Relaxed point defects in PdZn (P4/mmm)

Each is one defect in a periodic cell, named by the atoms that it adds and removes. Nearby atoms may have rearranged, and its site needn't be the most stable one. Unless it was free, the lattice is the bulk crystal's, which may come from another functional.

One Pd vacancy (Pd24Zn25), relaxed in r2SCAN:
49
Lattice="0 -8.654 3.346 -5.7693 2.8847 6.6921 -8.654 2.8847 -3.346" pbc="T T T"
Zn -4.327 1.442 -1.673
Zn -7.253 1.482 -1.725
Pd -8.656 -2.875 -0.001
Pd -5.78 -2.895 0
Pd -8.668 0.038 -0.029
Pd -5.793 0.004 -0.012
Pd -2.888 0 -0.007
Pd -8.659 2.898 0.001
Zn -7.249 -4.354 1.625
Zn -10.076 -4.35 1.63
Zn -1.41 -1.398 1.617
Zn -4.323 -4.323 1.669
Zn -1.442 -4.325 1.673
Zn -10.103 -1.434 1.668
Zn -7.216 -1.425 1.669
Zn -4.34 -1.434 1.667
Zn -10.098 1.446 1.684
Zn -7.214 1.439 1.675
Zn -4.331 1.444 1.661
Pd -5.787 -5.768 3.325
Pd -2.879 -5.777 3.34
Pd -8.661 -2.894 3.318
Pd -5.774 -2.879 3.338
Pd -2.89 -2.878 3.335
Pd -2.873 0 3.324
Pd -11.55 -2.885 3.368
Pd -11.534 -0.007 3.357
Pd -8.649 -0.005 3.354
Pd -5.762 0.009 3.374
Pd -11.544 2.892 3.352
Pd -8.636 2.883 3.367
Zn -10.092 -4.329 5.031
Zn -7.209 -4.324 5.017
Zn -4.325 -4.331 5.008
Zn -10.083 -1.451 5.025
Zn -7.208 -1.459 5.023
Zn -4.321 -1.451 5.024
Zn -12.981 1.44 5.019
Zn -10.1 1.439 5.023
Zn -13.013 -1.487 5.075
Zn -7.174 1.47 5.067
Zn -4.348 1.465 5.062
Pd -5.764 -5.783 6.692
Pd -11.535 -2.885 6.699
Pd -8.63 -2.888 6.704
Pd -5.755 -2.923 6.721
Pd -8.643 0.01 6.692
Pd -5.767 -0.01 6.693
Zn -7.171 -4.367 8.417

One Zn vacancy (Pd25Zn24), relaxed in r2SCAN:
49
Lattice="0 -8.654 3.346 -5.7693 2.8847 6.6921 -8.654 2.8847 -3.346" pbc="T T T"
Zn -4.338 1.446 -1.664
Zn -7.21 1.489 -1.671
Pd -8.639 -5.763 0.017
Pd -8.637 -2.899 0.015
Pd -5.772 -2.905 0.014
Pd -8.644 0.003 -0.002
Pd -5.779 -0.003 0.002
Pd -2.887 0 0.017
Pd -8.651 2.905 -0.014
Zn -10.049 -4.32 1.67
Zn -4.374 -4.333 1.676
Zn -1.424 -4.344 1.69
Zn -7.214 -1.489 1.671
Zn -4.343 -1.452 1.671
Zn -10.086 -1.446 1.664
Zn -1.426 -1.433 1.675
Zn -10.094 1.461 1.654
Zn -7.218 1.46 1.663
Zn -4.345 1.46 1.656
Pd -5.787 -5.755 3.331
Pd -2.885 -5.769 3.346
Pd -11.545 -2.883 3.33
Pd -8.652 -2.887 3.336
Pd -5.784 -2.891 3.329
Pd -2.882 -2.885 3.329
Pd -11.536 -0.001 3.332
Pd -8.654 0.009 3.337
Pd -5.779 0.011 3.335
Pd -2.895 0.011 3.326
Pd -11.539 2.876 3.355
Pd -8.657 2.886 3.36
Zn -10.103 -4.318 5.022
Zn -7.22 -4.322 4.997
Zn -4.336 -4.323 5.001
Zn -10.09 -1.451 5.016
Zn -12.972 -1.447 5.041
Zn -7.211 -1.446 5.013
Zn -4.335 -1.446 4.999
Zn -12.975 1.425 5.029
Zn -10.099 1.424 5.038
Zn -7.204 1.446 5.039
Zn -4.327 1.446 5.025
Pd -5.774 -5.763 6.694
Pd -11.54 -2.882 6.702
Pd -8.647 -2.886 6.708
Pd -5.764 -2.891 6.69
Pd -8.644 -0.011 6.712
Pd -5.76 -0.011 6.703
Zn -7.202 -4.331 8.383
